Relaxed crystal structures

AgCu2PS4 (Pmn21), relaxed in HSE06:
{"group": "Pmn2_1", "cell": {"a": 7.7, "b": 6.319, "c": 6.211}, "sites": [["Ag", "2a", 0, 0.1449, 0], ["Cu", "4b", 0.2474, 0.3154, 0.4978], ["P", "2a", 0, 0.8115, 0.506], ["S", "2a", 0, 0.1273, 0.5924], ["S", "2a", 0, 0.7779, 0.1754], ["S", "4b", 0.2181, 0.6639, 0.6269]]}
